Relaxed structures: F-43m BeSe(110) on P-3m1 Rb2PtC2(10-10)

3 cells of BeSe(110) on 2 of Rb2PtC2(10-10), with [001] along [0001]; the film is strained by +0.7% and −2.1% in the plane and +0.2% along its normal. The learned potential PET-MAD placed the film on the substrate, for up to three pairs of terminations. DFT then relaxed up to 6 Å on each side of the interface, with the rest of the substrate held and the rest of the film rigid, and the same atoms of each slab alone.

The strained slab of F-43m BeSe(110) alone (30 Be and 30 Se atoms), relaxed in r2SCAN+rVV10:
60
Lattice="5.1905 0 0 0 10.7036 0 0 0 30.24" pbc="T T F"
Se 0.64 2.701 6.795
Se 0.64 6.269 6.795
Se 0.64 9.837 6.794
Be 1.674 0.917 7.346
Be 1.674 4.485 7.346
Be 1.674 8.053 7.346
Se 3.319 0.918 8.746
Be 4.632 2.702 8.673
Se 3.319 4.486 8.746
Be 4.632 6.269 8.673
Se 3.319 8.053 8.746
Be 4.632 9.837 8.673
Be 2.024 0.918 10.577
Se 0.708 2.702 10.55
Be 2.024 4.486 10.577
Se 0.708 6.27 10.55
Be 2.024 8.054 10.577
Se 0.708 9.838 10.55
Se 3.316 0.919 12.381
Be 4.625 2.701 12.381
Se 3.316 4.487 12.381
Be 4.625 6.269 12.381
Se 3.316 8.055 12.381
Be 4.625 9.837 12.381
Be 2.03 0.917 14.208
Se 0.72 2.703 14.208
Be 2.03 4.485 14.208
Se 0.72 6.271 14.208
Be 2.03 8.053 14.208
Se 0.72 9.839 14.208
Se 3.316 0.919 16.034
Be 4.625 2.701 16.034
Se 3.316 4.487 16.034
Be 4.625 6.269 16.034
Se 3.316 8.055 16.034
Be 4.625 9.837 16.034
Be 2.03 0.917 17.861
Se 0.72 2.703 17.861
Be 2.03 4.485 17.861
Se 0.72 6.271 17.861
Be 2.03 8.053 17.861
Se 0.72 9.839 17.861
Se 3.307 0.917 19.684
Be 4.619 2.701 19.661
Se 3.307 4.485 19.684
Be 4.619 6.269 19.661
Se 3.307 8.053 19.684
Be 4.619 9.837 19.661
Se 0.724 2.7 21.489
Se 0.724 6.268 21.489
Se 0.724 9.836 21.489
Be 2.039 0.916 21.554
Be 2.039 4.484 21.554
Be 2.039 8.052 21.554
Be 4.253 2.698 22.879
Be 4.253 6.266 22.879
Be 4.253 9.833 22.879
Se 3.228 0.914 23.436
Se 3.228 4.482 23.436
Se 3.228 8.05 23.436
